Relaxed structures from a DFT study of gaseous AlF3(SMe2); name: (dimethyl sulfide)trifluoroaluminium

They can include metastable forms and fragments. An ion may have rearranged or come apart. Learned potentials proposed many of the starting structures.

The neutral form of AlF3(SMe2) (1 Al, 2 C, 3 F, 6 H and 1 S atoms, singlet), relaxed in ωB97X-D3(BJ):
13
pbc="F F F"
Al -1.357 0.648 1.189
F -0.772 2.008 0.418
F -2.873 0.159 0.722
F -0.903 0.478 2.776
C -0.3 -0.534 -1.566
S 0.003 -0.984 0.147
C 1.599 -0.213 0.447
H -0.22 0.554 -1.689
H -1.323 -0.858 -1.802
H 0.414 -1.059 -2.215
H 2.373 -0.731 -0.134
H 1.805 -0.321 1.52
H 1.555 0.853 0.187

The cation of AlF3(SMe2) (1 Al, 2 C, 3 F, 6 H and 1 S atoms, charge +1, doublet), relaxed in ωB97X-D3(BJ):
13
pbc="F F F"
Al -2.282 -0.031 2.146
F -1.088 -0.048 0.982
F -3.81 -0.178 1.616
F -1.777 0.121 3.683
C 0.058 -0.158 -1.941
S 0.898 -1.072 -0.684
C 1.93 0.143 0.078
H -0.516 0.649 -1.459
H -0.61 -0.849 -2.472
H 0.804 0.271 -2.63
H 2.619 0.552 -0.68
H 2.488 -0.346 0.887
H 1.288 0.946 0.474

The anion of AlF3(SMe2) (1 Al, 2 C, 3 F, 6 H and 1 S atoms, charge -1, doublet), relaxed in ωB97X-D3(BJ):
13
pbc="F F F"
Al -1.633 0.5 1.146
F -0.38 1.65 1.099
F -2.922 1.119 0.233
F -2.101 0.207 2.745
C -0.612 -0.764 -1.437
S -0.933 -1.427 0.226
C 2.556 0.158 0.336
H 0.225 -0.049 -1.425
H -1.502 -0.257 -1.837
H -0.35 -1.595 -2.11
H 2.346 -0.907 0.214
H 3.568 0.54 0.178
H 1.74 0.824 0.632

The neutral form of AlF2(SMe2) (1 Al, 2 C, 2 F, 6 H and 1 S atoms, doublet), relaxed in ωB97X-D3(BJ):
12
pbc="F F F"
Al -0.994 -1.971 -0.253
F 0.645 -2.102 -0.632
F -1.948 -1.572 -1.578
C -0.189 1.015 -0.983
S -0.833 0.341 0.559
C 0.675 0.236 1.535
H 0.128 2.046 -0.826
H 0.637 0.398 -1.334
H -1.003 0.975 -1.705
H 1.41 -0.372 1.01
H 0.416 -0.235 2.484
H 1.055 1.24 1.722

The cation of AlF2(SMe2) (1 Al, 2 C, 2 F, 6 H and 1 S atoms, charge +1, singlet), relaxed in ωB97X-D3(BJ):
12
pbc="F F F"
Al -0.818 -0.755 -1.751
F -0.601 0.268 -2.986
F -1.877 -1.922 -1.382
C -0.192 -0.836 1.404
S 0.712 -0.436 -0.111
C 0.913 1.362 -0.068
H 0.495 -0.682 2.236
H -1.077 -0.212 1.51
H -0.468 -1.889 1.343
H 1.647 1.583 0.706
H 1.3 1.664 -1.042
H -0.034 1.856 0.141

The anion of AlF2(SMe2) (1 Al, 2 C, 2 F, 6 H and 1 S atoms, charge -1, singlet), relaxed in ωB97X-D3(BJ):
12
pbc="F F F"
Al -1.713 2.42 -1.771
F -2.454 1.738 -0.354
F -0.338 1.356 -1.911
C 1.672 -0.63 -0.265
S 0.621 -1.785 0.633
C -0.664 -0.639 1.164
H 1.084 -0.076 -0.998
H 2.149 0.073 0.423
H 2.446 -1.212 -0.769
H -1.091 -0.103 0.316
H -0.267 0.083 1.88
H -1.445 -1.226 1.651
